Relaxed point defects in BeZnSi2P4 (I-4)

Each is one defect in a periodic cell, named by the atoms that it adds and removes. Nearby atoms may have rearranged, and its site needn't be the most stable one. Unless it was free, the lattice is the bulk crystal's, which may come from another functional.

C in place of one Be atom (Be5CP24Si12Zn6), loosely relaxed in r2SCAN:
48
Lattice="2.6211 -7.8634 -5.1778 2.6211 7.8634 -5.1778 7.8634 -2.6211 5.1778" pbc="T T T"
Zn 5.295 -2.64 -7.77
Si 7.843 -0.078 -7.77
P 6.565 -4.027 -6.388
P 3.892 -1.314 -6.432
P 9.088 -1.301 -6.394
P 6.616 1.278 -6.433
P 3.886 3.945 -6.44
Be 7.834 -2.635 -5.164
Si 5.228 0.004 -5.168
Be 2.64 2.64 -5.168
Be 7.875 2.606 -5.177
Si 5.174 -5.336 -5.127
Si 5.283 5.213 -5.138
P 11.837 -1.385 -4.156
P 3.997 6.552 -3.954
P 6.523 -6.653 -3.908
P 3.944 -3.868 -3.941
P 9.195 -3.86 -3.928
P 6.537 -1.365 -3.927
P 3.916 1.364 -3.887
P 9.184 1.452 -3.883
P 6.556 3.812 -3.945
Zn 2.625 -5.286 -2.641
Zn 7.848 -5.235 -2.607
Si 5.243 -2.612 -2.584
Si 10.565 -2.637 -2.642
Zn 7.882 0.01 -2.59
Si 5.252 2.608 -2.565
Zn 2.554 -0.028 -2.514
P 9.313 -1.308 -1.289
P 9.217 -6.546 -1.25
P 6.487 -3.913 -1.249
P 4.009 -1.325 -1.227
P 0.997 1.199 -1.165
P 6.557 1.367 -1.226
P 9.256 4.179 -1.212
C 9.995 -10.045 -0.405
Si 7.818 -7.81 -0.009
Be 10.487 -5.251 -0.013
Si 7.891 -2.605 -0.048
Be 5.266 0.025 -0.001
Si 7.923 2.692 0.035
P 9.179 -3.979 1.208
P 6.578 -1.243 1.199
P 9.166 1.251 1.253
Zn 5.185 -2.584 2.527
Si 7.909 -5.138 2.645
Si 7.822 0.006 2.588

C in place of one Be atom (Be11CP48Si24Zn12, charge +2), relaxed in r2SCAN:
96
Lattice="-7.8634 -7.8634 -5.1778 7.8634 -7.8634 -5.1778 5.2423 -5.2423 10.3556" pbc="T T T"
Zn 0.036 -13.114 -7.778
P 1.375 -14.397 -6.383
P -1.377 -11.811 -6.437
P 3.921 -11.716 -6.411
Si -0.012 -15.707 -5.152
Be 2.657 -13.069 -5.158
Si 0.003 -10.505 -5.182
Be -2.617 -7.87 -5.174
Be 2.602 -7.855 -5.167
C 7.859 -7.862 -5.177
Si 5.268 -10.442 -5.104
P -6.696 -8.996 -4.033
P 6.688 -6.725 -4.031
P 3.944 -14.35 -3.93
P -1.325 -14.334 -3.929
P 1.3 -11.864 -3.93
P 6.536 -11.876 -3.926
P -1.306 -9.128 -3.947
P 3.93 -9.096 -3.913
P -3.94 -6.622 -3.917
P 1.275 -6.618 -3.927
Zn 2.61 -15.713 -2.593
Si -0.008 -13.11 -2.587
Si 5.227 -13.112 -2.564
Zn -2.637 -10.487 -2.598
Zn 2.605 -10.495 -2.565
Zn 7.814 -10.464 -2.6
Si -0.013 -7.885 -2.59
Si 5.281 -7.911 -2.593
Si -5.294 -7.804 -2.595
Zn 2.622 -5.261 -2.602
Zn -2.612 -5.24 -2.555
P -1.263 -11.812 -1.25
P -4.055 -9.175 -1.281
P 4.026 -6.56 -1.27
P 1.227 -3.933 -1.258
P 4.003 -17.043 -1.249
P 1.236 -14.409 -1.234
P 6.499 -14.401 -1.235
P 3.979 -11.813 -1.219
P 1.232 -9.168 -1.232
P 6.489 -9.167 -1.204
P -1.264 -6.606 -1.228
Si 2.574 -2.599 -0.066
Be 5.248 -15.71 0.005
Si 2.596 -13.114 0.019
Si 7.86 -13.082 0.002
Be -0.018 -10.499 0.004
Be 5.223 -10.496 0.022
Be 10.449 -10.473 -0.019
Si -2.664 -7.895 0.002
Si 2.632 -7.876 -0.018
Be -0.018 -5.266 -0.004
Be 5.219 -5.218 -0.007
P 1.373 -17.031 1.241
P 3.917 -14.475 1.249
P -3.945 -11.741 1.202
P 9.15 -9.232 1.249
P 1.323 -6.499 1.22
P 3.853 -3.951 1.233
P 6.567 -16.95 1.257
P 9.176 -14.466 1.252
P 1.287 -11.733 1.27
P 6.555 -11.728 1.252
P -1.349 -9.29 1.26
P 3.903 -9.247 1.251
Si 2.636 -15.746 2.577
Si 7.874 -15.697 2.603
Zn -0.019 -13.146 2.603
Zn 5.232 -13.094 2.61
Zn 10.49 -13.069 2.597
Si -2.691 -10.534 2.595
Si 2.601 -10.491 2.6
Si 7.845 -10.475 2.59
Zn -0.022 -7.87 2.567
Zn 5.228 -7.866 2.591
Si 2.596 -5.242 2.576
P 1.384 -14.438 3.927
P 6.609 -14.426 3.949
P 9.09 -11.788 3.937
P 1.301 -9.236 3.935
P 6.606 -9.184 3.945
P 3.831 -6.551 3.927
P 1.36 -3.919 3.907
P -1.492 -11.934 4.036
P 3.854 -11.763 3.963
Si 10.517 -10.516 5.114
Si 5.229 -5.26 5.15
Si -0.035 -10.519 5.245
Si 5.231 -10.461 5.204
Be 2.577 -7.876 5.18
Be 7.888 -7.902 5.165
P 6.554 -6.626 6.39
P 3.918 -9.067 6.458
Si 5.285 -7.822 7.775
P 4.1 -6.414 9.215

C in place of one Be atom (Be11CP48Si24Zn12, charge +1, atomic moments summing to 0.5 μB), loosely relaxed in r2SCAN:
96
Lattice="-7.8634 -7.8634 -5.1778 7.8634 -7.8634 -5.1778 5.2423 -5.2423 10.3556" pbc="T T T"
Zn 0.025 -13.159 -7.814
P -1.373 -11.826 -6.46
P 1.396 -14.442 -6.432
P 3.921 -11.721 -6.408
Si 0.003 -15.721 -5.183
Be 2.647 -13.091 -5.187
Si -0.005 -10.517 -5.192
Be -2.612 -7.868 -5.173
Si -5.202 -10.505 -5.129
Si 5.272 -10.421 -5.123
P 6.607 -6.662 -4.121
P -1.298 -14.361 -3.936
P 3.951 -14.346 -3.943
P 1.303 -11.871 -3.943
P 6.544 -11.851 -3.931
P -6.503 -9.131 -3.936
P -1.296 -9.13 -3.945
P 3.915 -9.1 -3.928
P -3.938 -6.638 -3.909
P 1.282 -6.613 -3.921
Zn 2.603 -15.704 -2.612
Si -0.001 -13.113 -2.593
Si 5.231 -13.098 -2.584
Zn -2.618 -10.501 -2.591
Zn 2.603 -10.499 -2.575
Zn 7.881 -10.476 -2.599
Si -5.229 -7.906 -2.582
Si -0.012 -7.878 -2.585
Si 5.287 -7.902 -2.64
Zn -2.616 -5.24 -2.568
Zn 2.61 -5.24 -2.579
P 3.977 -17.028 -1.26
P 4.038 -6.572 -1.288
P 1.239 -14.406 -1.238
P 6.488 -14.397 -1.248
P -1.247 -11.821 -1.242
P 3.973 -11.819 -1.224
P -3.984 -9.182 -1.229
P 1.233 -9.171 -1.232
P 6.498 -9.169 -1.246
P -1.252 -6.584 -1.227
P 1.255 -3.897 -1.209
Be 5.24 -15.717 -0.008
Si 2.59 -13.112 0.028
Si 7.856 -13.096 -0.01
Be -0.011 -10.501 0.017
Be 5.222 -10.486 -0.004
Si -2.621 -7.887 0.016
Si 2.638 -7.875 -0.026
Be 5.261 -5.268 -0.016
Be -0.002 -5.246 0
P 1.321 -16.982 1.242
P 6.558 -16.963 1.249
P 3.917 -14.48 1.244
P 9.143 -14.483 1.238
P -3.94 -11.735 1.205
P 6.55 -11.723 1.229
P 3.895 -9.255 1.247
P 9.155 -9.239 1.23
P 1.331 -6.506 1.225
P 3.953 -4.047 1.248
P 1.275 -11.746 1.294
P -1.328 -9.27 1.272
Zn 10.433 -13.061 2.548
Si 2.622 -15.735 2.582
Si 7.864 -15.717 2.601
Zn -0.052 -13.155 2.649
Zn 5.233 -13.088 2.597
Si -2.686 -10.502 2.584
Si 2.597 -10.5 2.61
Si 7.834 -10.466 2.57
Zn 0.003 -7.873 2.594
Zn 5.227 -7.872 2.581
Si 2.618 -5.263 2.582
P 6.601 -14.433 3.94
P 9.064 -11.772 3.919
P 6.601 -9.182 3.941
P 3.84 -6.571 3.938
P 1.375 -3.951 3.923
P 1.386 -14.449 3.955
P -1.59 -11.923 4.016
P 3.868 -11.761 3.967
P 1.303 -9.257 3.966
C 12.804 -12.875 4.952
Si 10.448 -10.462 5.116
Be 7.834 -13.093 5.177
Si -0.068 -10.563 5.248
Si 5.232 -10.453 5.216
Be 2.584 -7.888 5.198
Be 7.866 -7.876 5.162
Si 5.227 -5.259 5.155
Be 2.606 -2.621 5.158
P 6.547 -6.617 6.395
P 3.939 -9.056 6.486
Si 5.294 -7.791 7.817
P 4.023 -6.353 9.159

C in place of one Be atom (Be5CP24Si12Zn6, charge +2), relaxed in HSE06:
48
Lattice="2.6211 -7.8634 -5.1778 2.6211 7.8634 -5.1778 7.8634 -2.6211 5.1778" pbc="T T T"
Zn 5.209 -2.623 -7.783
P 9.031 -1.306 -6.456
P 6.566 -3.982 -6.421
P 3.866 -1.325 -6.401
P 6.601 1.323 -6.372
P 3.866 3.935 -6.428
Be 2.623 -2.644 -5.183
Be 7.816 -2.635 -5.178
Si 5.223 -0.013 -5.161
Be 2.642 2.609 -5.172
Si 5.193 -5.276 -5.127
P 11.911 -1.499 -4.063
P 6.535 -6.629 -3.951
P 3.78 6.735 -4.05
P 3.934 -3.856 -3.939
P 9.186 -3.856 -3.949
P 6.532 -1.382 -3.94
P 3.944 1.387 -3.921
P 9.227 1.377 -3.918
P 6.502 3.909 -3.918
Si 5.177 -7.791 -2.608
Zn 2.643 -5.264 -2.612
Zn 7.852 -5.236 -2.596
Si 10.531 -2.684 -2.608
Si 5.255 -2.628 -2.588
Zn 2.614 -0.035 -2.59
Zn 7.875 -0.01 -2.597
Si 5.236 2.632 -2.574
P 9.245 -6.573 -1.262
P 9.312 -1.316 -1.282
P 6.486 -3.919 -1.235
P 4.036 -1.302 -1.247
P 6.543 1.376 -1.248
P 1.122 1.161 -1.148
P 9.352 4.047 -1.131
Si 7.861 -7.878 -0.081
Si 2.613 -2.578 -0.063
Si 7.903 -2.625 -0.051
Be 5.25 -5.215 0.022
Be 5.278 0.027 -0.01
C 10.478 5.239 -0.007
Si 7.894 2.626 0.081
P 9.183 -4.003 1.198
P 6.58 -1.262 1.181
P 9.172 1.176 1.267
Si 7.931 -5.203 2.597
Zn 5.26 -2.58 2.594
Si 7.804 -0.061 2.598

C in place of one Be atom (Be5CP24Si12Zn6, charge +1, atomic moments summing to 0.5 μB), loosely relaxed in HSE06:
48
Lattice="2.6211 -7.8634 -5.1778 2.6211 7.8634 -5.1778 7.8634 -2.6211 5.1778" pbc="T T T"
Zn 5.267 -2.627 -7.777
Si 7.832 -0.027 -7.772
P 6.556 -4.019 -6.398
P 3.877 -1.308 -6.427
P 9.068 -1.296 -6.403
P 6.618 1.293 -6.409
P 3.878 3.956 -6.42
Be 7.814 -2.634 -5.176
Si 5.221 0.007 -5.169
Be 2.636 2.635 -5.177
Si 5.16 -5.31 -5.121
P 11.849 -1.419 -4.124
P 3.954 6.609 -3.977
P 6.514 -6.648 -3.937
P 3.929 -3.847 -3.947
P 9.176 -3.846 -3.941
P 6.527 -1.37 -3.944
P 3.921 1.385 -3.911
P 9.21 1.434 -3.897
P 6.551 3.833 -3.932
Zn 2.632 -5.268 -2.623
Zn 7.825 -5.228 -2.608
Si 10.538 -2.654 -2.635
Si 5.24 -2.607 -2.592
Zn 2.574 -0.025 -2.551
Zn 7.872 0.01 -2.6
Si 5.239 2.619 -2.573
P 9.222 -6.544 -1.262
P 9.31 -1.307 -1.289
P 6.472 -3.901 -1.24
P 4.016 -1.312 -1.233
P 1.021 1.194 -1.17
P 6.545 1.383 -1.232
P 9.29 4.125 -1.18
C 10.202 -10.259 -0.204
Si 7.891 -2.604 -0.052
Si 7.831 -7.823 -0.04
Be 5.257 -5.244 0.008
Be 10.484 -5.244 -0.024
Si 2.661 -2.624 0.019
Be 5.262 0.035 -0.016
Si 7.898 2.676 0.06
P 9.178 -3.985 1.191
P 6.567 -1.237 1.178
P 9.166 1.225 1.253
Zn 5.209 -2.572 2.55
Si 7.929 -5.156 2.625
Si 7.798 -0.005 2.574

C in place of one Be atom (Be5CP24Si12Zn6), relaxed in HSE06:
48
Lattice="2.6211 -7.8634 -5.1778 2.6211 7.8634 -5.1778 7.8634 -2.6211 5.1778" pbc="T T T"
Zn 5.306 -2.64 -7.778
Si 7.846 -0.086 -7.769
P 6.562 -4.04 -6.377
P 3.889 -1.315 -6.433
P 9.082 -1.296 -6.378
P 6.628 1.265 -6.422
P 3.882 3.958 -6.432
Be 7.828 -2.638 -5.165
Si 5.222 0.003 -5.168
Be 2.643 2.644 -5.173
Be 7.877 2.603 -5.178
Si 5.162 -5.345 -5.12
Si 5.289 5.211 -5.132
P 11.835 -1.389 -4.163
P 6.557 3.798 -3.951
P 4.001 6.567 -3.971
P 6.517 -6.669 -3.917
P 3.944 -3.858 -3.945
P 9.191 -3.854 -3.933
P 6.531 -1.372 -3.936
P 3.919 1.377 -3.895
P 9.191 1.468 -3.881
Zn 2.627 -5.288 -2.631
Zn 7.841 -5.242 -2.605
Si 5.242 -2.611 -2.584
Si 10.568 -2.64 -2.649
Zn 7.879 0.013 -2.592
Si 5.249 2.61 -2.565
Zn 2.555 -0.026 -2.516
P 9.327 -1.309 -1.29
P 9.223 -6.555 -1.242
P 6.48 -3.907 -1.24
P 4.016 -1.328 -1.22
P 0.981 1.196 -1.157
P 6.551 1.379 -1.218
P 9.257 4.181 -1.205
C 9.989 -10.046 -0.402
Si 7.898 -2.602 -0.054
Si 7.816 -7.808 -0.001
Be 10.488 -5.252 -0.019
Be 5.269 0.026 -0.005
Si 7.926 2.696 0.041
P 9.179 -3.986 1.197
P 6.585 -1.233 1.187
P 9.165 1.241 1.247
Zn 5.182 -2.578 2.523
Si 7.912 -5.126 2.649
Si 7.823 0.003 2.587
